Relaxed structures from a DFT study of the bcc Mo(110) / Si-terminated fluorite NiSi2(111) junction

They can include metastable forms and reference structures, such as a clean host or a free molecule. Learned potentials proposed many of the starting structures, and made any amorphous part.

The stack (75 Mo, 33 Ni and 66 Si atoms), relaxed in r2SCAN under constraints:
174
Lattice="10.2035 0 0 1.5606 10.0829 0 0 0 36" pbc="T T F"
Mo 3.793 0.336 6.5
Mo 1.176 1.008 6.5
Mo 8.763 1.68 6.5
Mo 6.146 2.353 6.5
Mo 3.529 3.025 6.5
Mo 0.912 3.697 6.5
Mo 8.499 4.369 6.5
Mo 5.882 5.041 6.5
Mo 3.265 5.714 6.5
Mo 10.852 6.386 6.5
Mo 8.235 7.058 6.5
Mo 5.618 7.73 6.5
Mo 3.001 8.402 6.5
Mo 10.588 9.075 6.5
Mo 7.971 9.747 6.5
Mo 0 0 8.749
Mo 7.587 0.672 8.749
Mo 4.97 1.344 8.749
Mo 2.353 2.017 8.749
Mo 9.939 2.689 8.749
Mo 7.323 3.361 8.749
Mo 4.706 4.033 8.749
Mo 2.089 4.705 8.749
Mo 9.675 5.378 8.749
Mo 7.058 6.05 8.749
Mo 4.442 6.722 8.749
Mo 1.825 7.394 8.749
Mo 9.411 8.066 8.749
Mo 6.794 8.739 8.749
Mo 4.177 9.411 8.749
Mo 3.797 0.337 10.985
Mo 1.174 1.014 10.981
Mo 8.749 1.694 11.001
Mo 6.147 2.357 11.026
Mo 3.538 3.033 11.011
Mo 0.916 3.698 10.989
Mo 8.487 4.374 11.001
Mo 5.882 5.042 11.036
Mo 3.284 5.7 11.011
Mo 10.852 6.38 10.991
Mo 8.23 7.057 11.002
Mo 5.629 7.715 11.006
Mo 3.01 8.39 10.983
Mo 10.575 9.084 10.988
Mo 7.967 9.751 11.006
Mo 10.195 0.004 13.19
Mo 4.978 1.363 13.248
Mo 2.347 2.026 13.211
Mo 9.897 2.673 13.209
Mo 9.663 5.362 13.197
Mo 1.845 7.389 13.173
Mo 9.414 8.079 13.235
Mo 6.821 8.741 13.235
Mo 4.203 9.41 13.167
Mo 7.581 0.67 13.311
Mo 7.293 3.362 13.301
Mo 4.705 4.033 13.347
Mo 2.102 4.691 13.26
Mo 7.061 6.055 13.31
Mo 4.469 6.708 13.313
Mo 3.822 0.337 15.294
Mo 10.847 6.399 15.327
Mo 3.008 8.483 15.346
Mo 1.143 0.994 15.351
Mo 0.864 3.598 15.416
Mo 8.763 1.652 15.532
Mo 8.514 4.347 15.455
Mo 8.236 7.116 15.508
Mo 5.662 7.753 15.529
Mo 10.613 9.091 15.454
Mo 6.144 2.328 15.563
Mo 3.51 2.982 15.612
Mo 3.292 5.692 15.585
Mo 8.007 9.785 15.551
Mo 5.921 5.037 15.765
Si 1.647 7.65 17.244
Si 1.474 4.988 17.276
Si 9.425 5.797 17.303
Ni 2.468 0.053 17.392
Si 4.027 7.685 17.456
Si 4.754 0.77 17.576
Si 1.085 2.038 17.631
Si 7.497 3.352 17.571
Si 4.185 4.334 17.703
Si 6.793 6.907 17.734
Si 9.671 9.493 17.742
Ni 6.848 1.237 18.386
Ni 9.809 3.753 18.384
Ni 1.695 9.962 18.431
Ni 3.227 2.313 18.603
Ni 6.166 4.871 18.71
Ni 2.773 6.098 18.681
Ni 8.894 7.457 18.733
Ni 5.565 8.702 18.716
Si 9.038 1.634 19.13
Si 5.396 2.768 19.331
Si 7.648 9.255 19.32
Si 1.849 3.989 19.415
Si 8.286 5.312 19.44
Si 11.112 7.885 19.43
Si 2.436 0.238 19.519
Si 4.843 6.582 19.497
Si 6.863 1.162 20.779
Si 9.797 3.668 20.775
Si 1.795 9.948 20.77
Si 3.232 2.336 20.906
Si 2.565 6.173 20.944
Si 6.156 4.877 20.984
Si 9.032 7.418 20.975
Si 5.484 8.701 20.968
Ni 9.039 1.575 21.565
Ni 2.416 0.274 21.745
Ni 5.396 2.778 21.693
Ni 1.768 4.058 21.69
Ni 8.357 5.299 21.733
Ni 11.275 7.856 21.697
Ni 7.668 9.173 21.7
Ni 4.744 6.605 21.771
Si 9.852 9.582 22.439
Si 4.639 0.718 22.476
Si 0.987 1.981 22.451
Si 7.591 3.206 22.453
Si 3.961 4.49 22.453
Si 10.534 5.748 22.458
Si 6.928 7.038 22.465
Si 3.25 8.271 22.474
Si 2.453 0.305 24.03
Si 9.025 1.566 24.03
Si 5.394 2.826 24.03
Si 1.763 4.086 24.03
Si 8.335 5.347 24.03
Si 4.704 6.607 24.03
Si 11.276 7.867 24.03
Si 7.645 9.128 24.03
Ni 4.639 0.731 24.787
Ni 1.008 1.991 24.787
Ni 7.58 3.252 24.787
Ni 3.949 4.512 24.787
Ni 10.521 5.772 24.787
Ni 6.89 7.033 24.787
Ni 3.259 8.293 24.787
Ni 9.831 9.553 24.787
Si 6.825 1.157 25.544
Si 3.194 2.417 25.544
Si 9.766 3.677 25.544
Si 6.135 4.938 25.544
Si 2.503 6.198 25.544
Si 9.076 7.458 25.544
Si 5.444 8.719 25.544
Si 1.813 9.979 25.544
Si 4.633 0.738 27.115
Si 1.001 1.999 27.115
Si 7.574 3.259 27.115
Si 3.942 4.519 27.115
Si 10.515 5.78 27.115
Si 6.883 7.04 27.115
Si 3.252 8.3 27.115
Si 9.824 9.561 27.115
Ni 6.819 1.164 27.872
Ni 3.187 2.424 27.872
Ni 9.76 3.685 27.872
Ni 6.128 4.945 27.872
Ni 2.497 6.205 27.872
Ni 9.069 7.466 27.872
Ni 5.438 8.726 27.872
Ni 1.807 9.987 27.872
Si 2.432 0.329 28.63
Si 9.005 1.59 28.63
Si 5.373 2.85 28.63
Si 1.742 4.11 28.63
Si 8.314 5.371 28.63
Si 4.683 6.631 28.63
Si 11.255 7.892 28.63
Si 7.624 9.152 28.63

The stack (74 Mo, 32 Ni and 64 Si atoms), relaxed in r2SCAN under constraints:
170
Lattice="10.2035 0 0 1.5606 10.0829 0 0 0 36" pbc="T T F"
Mo 3.793 0.336 6.5
Mo 1.176 1.008 6.5
Mo 8.763 1.68 6.5
Mo 6.146 2.353 6.5
Mo 3.529 3.025 6.5
Mo 0.912 3.697 6.5
Mo 8.499 4.369 6.5
Mo 5.882 5.041 6.5
Mo 3.265 5.714 6.5
Mo 10.852 6.386 6.5
Mo 8.235 7.058 6.5
Mo 5.618 7.73 6.5
Mo 3.001 8.402 6.5
Mo 10.588 9.075 6.5
Mo 7.971 9.747 6.5
Mo 0 0 8.749
Mo 7.587 0.672 8.749
Mo 4.97 1.344 8.749
Mo 2.353 2.017 8.749
Mo 9.939 2.689 8.749
Mo 7.323 3.361 8.749
Mo 4.706 4.033 8.749
Mo 2.089 4.705 8.749
Mo 9.675 5.378 8.749
Mo 7.058 6.05 8.749
Mo 4.442 6.722 8.749
Mo 1.825 7.394 8.749
Mo 9.411 8.066 8.749
Mo 6.794 8.739 8.749
Mo 4.177 9.411 8.749
Mo 3.785 0.326 11.015
Mo 1.194 0.995 10.986
Mo 8.767 1.675 10.971
Mo 6.128 2.36 10.985
Mo 3.528 3.028 11.004
Mo 0.922 3.702 10.984
Mo 8.495 4.386 10.985
Mo 5.868 5.058 11.008
Mo 3.267 5.719 11.016
Mo 10.862 6.393 11.016
Mo 8.233 7.06 11.003
Mo 5.611 7.73 11.015
Mo 3.008 8.395 11.011
Mo 10.598 9.056 10.987
Mo 7.964 9.737 10.984
Mo 7.591 0.673 13.133
Mo 9.937 2.682 13.135
Mo 4.961 1.348 13.222
Mo 7.299 3.391 13.173
Mo 2.089 4.696 13.243
Mo 9.677 5.386 13.223
Mo 6.803 8.736 13.24
Mo 2.349 2.006 13.254
Mo 4.694 4.042 13.268
Mo 7.048 6.063 13.267
Mo 4.44 6.724 13.317
Mo 1.836 7.382 13.323
Mo 9.421 8.065 13.255
Mo 4.19 9.4 13.322
Mo 1.586 10.05 13.255
Mo 8.727 1.721 15.249
Mo 0.826 3.624 15.343
Mo 8.049 9.821 15.337
Mo 6.136 2.332 15.357
Mo 8.52 4.377 15.355
Mo 3.741 0.299 15.493
Mo 1.091 0.952 15.461
Mo 3.456 3.005 15.518
Mo 3.228 5.646 15.528
Mo 10.898 6.433 15.498
Mo 8.267 7.126 15.515
Mo 5.687 7.757 15.528
Mo 10.656 9.149 15.46
Mo 5.906 5.013 15.637
Si 1.85 4.102 17.487
Si 4.637 6.498 17.504
Si 7.436 8.884 17.487
Si 2.333 0.203 17.601
Si 8.96 1.46 17.631
Si 5.252 2.868 17.579
Si 8.132 5.334 17.578
Si 11.213 7.814 17.601
Ni 6.707 1.051 18.187
Ni 9.706 3.622 18.192
Ni 3.132 2.333 18.347
Ni 2.438 6.133 18.302
Ni 8.986 7.348 18.345
Ni 5.336 8.616 18.3
Ni 1.734 9.887 18.283
Ni 6.025 4.879 18.45
Si 4.567 0.639 19.007
Si 0.926 1.931 18.98
Si 7.503 3.156 18.987
Si 10.44 5.672 19.009
Si 3.174 8.208 19.018
Si 9.72 9.468 18.978
Si 3.858 4.44 19.085
Si 6.792 6.954 19.083
Si 6.748 1.052 20.523
Si 9.707 3.588 20.526
Si 3.135 2.321 20.616
Si 2.43 6.108 20.6
Si 9.006 7.352 20.615
Si 5.371 8.627 20.599
Si 1.743 9.886 20.578
Si 6.067 4.841 20.685
Ni 0.932 1.897 21.344
Ni 7.532 3.129 21.347
Ni 9.76 9.464 21.342
Ni 4.578 0.631 21.367
Ni 3.861 4.418 21.402
Ni 10.454 5.668 21.369
Ni 6.822 6.954 21.401
Ni 3.18 8.207 21.367
Si 2.379 0.216 22.117
Si 8.962 1.461 22.12
Si 5.332 2.724 22.117
Si 1.681 3.983 22.128
Si 8.27 5.242 22.117
Si 4.626 6.52 22.129
Si 11.2 7.776 22.117
Si 7.584 9.042 22.128
Si 4.588 0.622 23.694
Si 0.957 1.882 23.694
Si 7.529 3.143 23.694
Si 3.898 4.403 23.694
Si 10.47 5.664 23.694
Si 6.839 6.924 23.694
Si 3.208 8.184 23.694
Si 9.78 9.445 23.694
Ni 2.402 0.196 24.451
Ni 8.974 1.457 24.451
Ni 5.343 2.717 24.451
Ni 1.712 3.977 24.451
Ni 8.284 5.238 24.451
Ni 4.653 6.498 24.451
Ni 11.225 7.759 24.451
Ni 7.594 9.019 24.451
Si 6.788 1.031 25.208
Si 3.157 2.291 25.208
Si 9.729 3.552 25.208
Si 6.098 4.812 25.208
Si 2.467 6.072 25.208
Si 9.039 7.333 25.208
Si 5.408 8.593 25.208
Si 1.777 9.854 25.208
Si 2.408 0.189 26.779
Si 8.981 1.449 26.779
Si 5.349 2.71 26.779
Si 1.718 3.97 26.779
Si 8.29 5.23 26.779
Si 4.659 6.491 26.779
Si 11.231 7.751 26.779
Si 7.6 9.012 26.779
Ni 6.795 1.024 27.536
Ni 3.163 2.284 27.536
Ni 9.736 3.544 27.536
Ni 6.104 4.805 27.536
Ni 2.473 6.065 27.536
Ni 9.045 7.326 27.536
Ni 5.414 8.586 27.536
Ni 1.783 9.846 27.536
Si 4.609 0.598 28.293
Si 0.977 1.858 28.293
Si 7.55 3.119 28.293
Si 3.918 4.379 28.293
Si 10.491 5.639 28.293
Si 6.859 6.9 28.293
Si 3.228 8.16 28.293
Si 9.8 9.421 28.293

The stack (75 Mo, 34 Ni and 68 Si atoms), relaxed in r2SCAN under constraints:
177
Lattice="10.2035 0 0 1.5606 10.0829 0 0 0 36" pbc="T T F"
Mo 3.793 0.336 6.5
Mo 1.176 1.008 6.5
Mo 8.763 1.68 6.5
Mo 6.146 2.353 6.5
Mo 3.529 3.025 6.5
Mo 0.912 3.697 6.5
Mo 8.499 4.369 6.5
Mo 5.882 5.041 6.5
Mo 3.265 5.714 6.5
Mo 10.852 6.386 6.5
Mo 8.235 7.058 6.5
Mo 5.618 7.73 6.5
Mo 3.001 8.402 6.5
Mo 10.588 9.075 6.5
Mo 7.971 9.747 6.5
Mo 0 0 8.749
Mo 7.587 0.672 8.749
Mo 4.97 1.344 8.749
Mo 2.353 2.017 8.749
Mo 9.939 2.689 8.749
Mo 7.323 3.361 8.749
Mo 4.706 4.033 8.749
Mo 2.089 4.705 8.749
Mo 9.675 5.378 8.749
Mo 7.058 6.05 8.749
Mo 4.442 6.722 8.749
Mo 1.825 7.394 8.749
Mo 9.411 8.066 8.749
Mo 6.794 8.739 8.749
Mo 4.177 9.411 8.749
Mo 3.794 0.335 10.982
Mo 1.166 1.019 10.998
Mo 8.758 1.68 11.007
Mo 6.151 2.357 11.01
Mo 3.525 3.032 10.997
Mo 0.906 3.695 10.998
Mo 8.492 4.37 11.016
Mo 5.882 5.036 11.016
Mo 3.264 5.712 10.999
Mo 10.847 6.372 10.995
Mo 8.228 7.052 11.002
Mo 5.621 7.717 11.011
Mo 3.003 8.397 10.997
Mo 10.586 9.066 10.992
Mo 7.966 9.744 10.994
Mo 7.598 0.657 13.235
Mo 4.984 1.365 13.209
Mo 2.368 2.015 13.203
Mo 4.704 4.059 13.239
Mo 2.08 4.711 13.244
Mo 1.826 7.381 13.226
Mo 9.402 8.024 13.212
Mo 6.787 8.745 13.219
Mo 4.184 9.434 13.227
Mo 1.572 10.065 13.229
Mo 9.911 2.695 13.283
Mo 7.313 3.368 13.327
Mo 9.634 5.34 13.267
Mo 7.056 6.034 13.32
Mo 4.437 6.733 13.26
Mo 3.542 3.089 15.39
Mo 10.706 6.252 15.443
Mo 10.55 8.976 15.429
Mo 8.011 9.705 15.384
Mo 3.849 0.421 15.47
Mo 1.168 1.031 15.456
Mo 8.787 1.629 15.463
Mo 6.202 2.4 15.491
Mo 0.915 3.627 15.463
Mo 3.257 5.734 15.543
Mo 8.177 7.048 15.521
Mo 5.581 7.8 15.45
Mo 2.982 8.386 15.473
Mo 5.854 5.037 15.552
Mo 8.491 4.268 16.144
Si 1.634 7.305 17.322
Si 1.592 9.97 17.337
Si 4.065 9.871 17.379
Si 5.546 0.498 17.483
Si 6.52 6.63 17.475
Si 2.795 4.36 17.574
Si 4.241 7.428 17.627
Si 9.329 9.621 17.593
Si 3.557 2.015 17.666
Si 9.963 2.483 17.665
Ni 7.619 1.987 17.764
Si 6.353 3.894 17.838
Ni 10.733 4.643 17.784
Si 9.234 6.301 17.807
Ni 4.783 5.426 18.775
Ni 7.919 7.906 18.872
Ni 8.436 4.206 18.958
Ni 5.454 1.918 19.137
Ni 1.781 2.872 19.077
Ni 9.155 0.559 19.161
Ni 11.183 6.654 19.281
Ni 4.141 9.049 19.355
Si 7.013 5.855 19.743
Si 6.32 9.623 19.727
Si 1.174 0.762 19.778
Si 3.963 3.47 19.768
Si 3.188 7.037 19.83
Si 9.968 8.482 19.805
Si 7.648 2.154 19.963
Si 10.574 4.566 19.981
Si 4.759 5.51 21.18
Si 7.752 8.044 21.193
Si 1.822 2.935 21.337
Si 8.409 4.214 21.289
Si 9.117 0.475 21.393
Si 5.458 1.721 21.361
Si 1.106 6.721 21.475
Si 4.078 9.257 21.503
Ni 4.003 3.436 22.131
Ni 6.957 5.935 22.074
Ni 1.085 0.882 22.212
Ni 7.646 2.161 22.221
Ni 10.56 4.616 22.237
Ni 3.325 7.127 22.199
Ni 9.889 8.47 22.177
Ni 6.317 9.701 22.157
Si 6.898 0.054 22.926
Si 3.289 1.311 22.887
Si 9.832 2.54 22.944
Si 6.183 3.855 22.897
Si 2.558 5.06 22.931
Si 9.116 6.364 22.902
Si 5.532 7.599 22.901
Si 1.89 8.857 22.904
Si 1.069 0.888 24.489
Si 7.641 2.148 24.489
Si 4.01 3.409 24.489
Si 10.582 4.669 24.489
Si 6.951 5.929 24.489
Si 3.32 7.19 24.489
Si 9.892 8.45 24.489
Si 6.261 9.71 24.489
Ni 6.886 0.053 25.246
Ni 3.255 1.313 25.246
Ni 9.827 2.574 25.246
Ni 6.196 3.834 25.246
Ni 2.565 5.095 25.246
Ni 9.137 6.355 25.246
Ni 5.506 7.615 25.246
Ni 1.874 8.876 25.246
Si 9.072 0.479 26.004
Si 5.441 1.739 26.004
Si 1.81 3 26.004
Si 8.382 4.26 26.004
Si 4.751 5.52 26.004
Si 1.119 6.781 26.004
Si 7.692 8.041 26.004
Si 4.06 9.301 26.004
Si 6.88 0.06 27.575
Si 3.249 1.321 27.575
Si 9.821 2.581 27.575
Si 6.19 3.842 27.575
Si 2.558 5.102 27.575
Si 9.131 6.362 27.575
Si 5.499 7.623 27.575
Si 1.868 8.883 27.575
Ni 9.066 0.486 28.332
Ni 5.435 1.747 28.332
Ni 1.803 3.007 28.332
Ni 8.376 4.267 28.332
Ni 4.744 5.528 28.332
Ni 1.113 6.788 28.332
Ni 7.685 8.048 28.332
Ni 4.054 9.309 28.332
Si 1.048 0.912 29.089
Si 7.621 2.172 29.089
Si 3.989 3.433 29.089
Si 10.562 4.693 29.089
Si 6.93 5.953 29.089
Si 3.299 7.214 29.089
Si 9.871 8.474 29.089
Si 6.24 9.734 29.089

One of the parted halves (75 Mo atoms), relaxed in r2SCAN with the first 30 atoms held:
75
Lattice="10.2035 0 0 1.5606 10.0829 0 0 0 36" pbc="T T F"
Mo 3.793 0.336 6.5
Mo 1.176 1.008 6.5
Mo 8.763 1.68 6.5
Mo 6.146 2.353 6.5
Mo 3.529 3.025 6.5
Mo 0.912 3.697 6.5
Mo 8.499 4.369 6.5
Mo 5.882 5.041 6.5
Mo 3.265 5.714 6.5
Mo 10.852 6.386 6.5
Mo 8.235 7.058 6.5
Mo 5.618 7.73 6.5
Mo 3.001 8.402 6.5
Mo 10.588 9.075 6.5
Mo 7.971 9.747 6.5
Mo 0 0 8.749
Mo 7.587 0.672 8.749
Mo 4.97 1.344 8.749
Mo 2.353 2.017 8.749
Mo 9.939 2.689 8.749
Mo 7.323 3.361 8.749
Mo 4.706 4.033 8.749
Mo 2.089 4.705 8.749
Mo 9.675 5.378 8.749
Mo 7.058 6.05 8.749
Mo 4.442 6.722 8.749
Mo 1.825 7.394 8.749
Mo 9.411 8.066 8.749
Mo 6.794 8.739 8.749
Mo 4.177 9.411 8.749
Mo 3.793 0.336 10.997
Mo 1.176 1.008 10.997
Mo 8.763 1.68 10.997
Mo 6.146 2.352 10.997
Mo 3.529 3.024 10.997
Mo 0.912 3.697 10.997
Mo 8.499 4.369 10.997
Mo 5.882 5.041 10.997
Mo 3.265 5.713 10.997
Mo 10.852 6.385 10.997
Mo 8.235 7.057 10.997
Mo 5.618 7.73 10.997
Mo 3.001 8.402 10.997
Mo 10.587 9.074 10.997
Mo 7.971 9.746 10.997
Mo 0 -0.001 13.253
Mo 7.587 0.672 13.253
Mo 4.97 1.344 13.253
Mo 2.353 2.016 13.253
Mo 9.94 2.688 13.253
Mo 7.322 3.36 13.253
Mo 4.705 4.033 13.253
Mo 2.089 4.704 13.253
Mo 9.675 5.377 13.253
Mo 7.058 6.049 13.253
Mo 4.441 6.721 13.253
Mo 1.824 7.393 13.253
Mo 9.411 8.066 13.253
Mo 6.794 8.738 13.253
Mo 4.178 9.41 13.253
Mo 3.794 0.335 15.404
Mo 1.176 1.008 15.405
Mo 8.763 1.679 15.405
Mo 6.145 2.352 15.404
Mo 3.528 3.024 15.405
Mo 0.912 3.696 15.405
Mo 8.498 4.368 15.404
Mo 5.882 5.04 15.405
Mo 3.266 5.712 15.405
Mo 10.852 6.384 15.404
Mo 8.234 7.058 15.405
Mo 5.617 7.729 15.405
Mo 3 8.402 15.404
Mo 10.587 9.074 15.405
Mo 7.971 9.745 15.405

One of the parted halves (32 Ni and 64 Si atoms), relaxed in r2SCAN with the first 48 atoms held:
96
Lattice="10.2035 0 0 1.5606 10.0829 0 0 0 36" pbc="T T F"
Si 9.222 0.565 23.709
Si 5.59 1.825 23.709
Si 1.959 3.086 23.709
Si 8.531 4.346 23.709
Si 4.9 5.606 23.709
Si 1.269 6.867 23.709
Si 7.841 8.127 23.709
Si 4.21 9.387 23.709
Ni 7.036 0.139 24.467
Ni 3.405 1.4 24.467
Ni 9.977 2.66 24.467
Ni 6.346 3.92 24.467
Ni 2.714 5.181 24.467
Ni 9.287 6.441 24.467
Ni 5.655 7.701 24.467
Ni 2.024 8.962 24.467
Si 1.219 0.974 25.224
Si 7.791 2.234 25.224
Si 4.16 3.495 25.224
Si 10.732 4.755 25.224
Si 7.101 6.015 25.224
Si 3.469 7.276 25.224
Si 10.042 8.536 25.224
Si 6.41 9.796 25.224
Si 7.042 0.132 26.795
Si 3.411 1.392 26.795
Si 9.983 2.653 26.795
Si 6.352 3.913 26.795
Si 2.721 5.173 26.795
Si 9.293 6.434 26.795
Si 5.662 7.694 26.795
Si 2.03 8.954 26.795
Ni 1.225 0.966 27.552
Ni 7.797 2.227 27.552
Ni 4.166 3.487 27.552
Ni 10.738 4.748 27.552
Ni 7.107 6.008 27.552
Ni 3.476 7.268 27.552
Ni 10.048 8.529 27.552
Ni 6.417 9.789 27.552
Si 9.242 0.541 28.309
Si 5.611 1.801 28.309
Si 1.98 3.062 28.309
Si 8.552 4.322 28.309
Si 4.921 5.582 28.309
Si 1.29 6.843 28.309
Si 7.862 8.103 28.309
Si 4.231 9.363 28.309
Si 7.009 0.161 17.639
Si 3.378 1.421 17.638
Si 9.95 2.682 17.64
Si 6.319 3.942 17.64
Si 2.688 5.203 17.639
Si 9.26 6.463 17.64
Si 5.629 7.724 17.639
Si 1.997 8.984 17.64
Ni 1.189 0.998 18.334
Ni 7.762 2.259 18.333
Ni 4.131 3.519 18.333
Ni 10.703 4.78 18.334
Ni 7.072 6.04 18.334
Ni 3.441 7.301 18.333
Ni 10.013 8.561 18.334
Ni 6.382 9.821 18.333
Si 9.206 0.574 19.014
Si 5.575 1.834 19.013
Si 1.944 3.094 19.013
Si 8.516 4.355 19.014
Si 4.885 5.615 19.014
Si 1.254 6.875 19.014
Si 7.826 8.136 19.014
Si 4.195 9.396 19.013
Si 1.195 0.995 20.614
Si 7.768 2.255 20.614
Si 4.136 3.516 20.614
Si 10.709 4.776 20.614
Si 7.077 6.036 20.614
Si 3.446 7.296 20.614
Si 10.019 8.557 20.614
Si 6.387 9.817 20.614
Ni 9.21 0.57 21.378
Ni 5.579 1.83 21.378
Ni 1.948 3.091 21.378
Ni 8.52 4.351 21.378
Ni 4.889 5.612 21.378
Ni 1.257 6.872 21.378
Ni 7.83 8.132 21.378
Ni 4.198 9.392 21.378
Si 7.023 0.144 22.142
Si 3.391 1.405 22.142
Si 9.964 2.665 22.142
Si 6.332 3.925 22.142
Si 2.701 5.186 22.142
Si 9.273 6.446 22.142
Si 5.642 7.706 22.142
Si 2.011 8.967 22.142
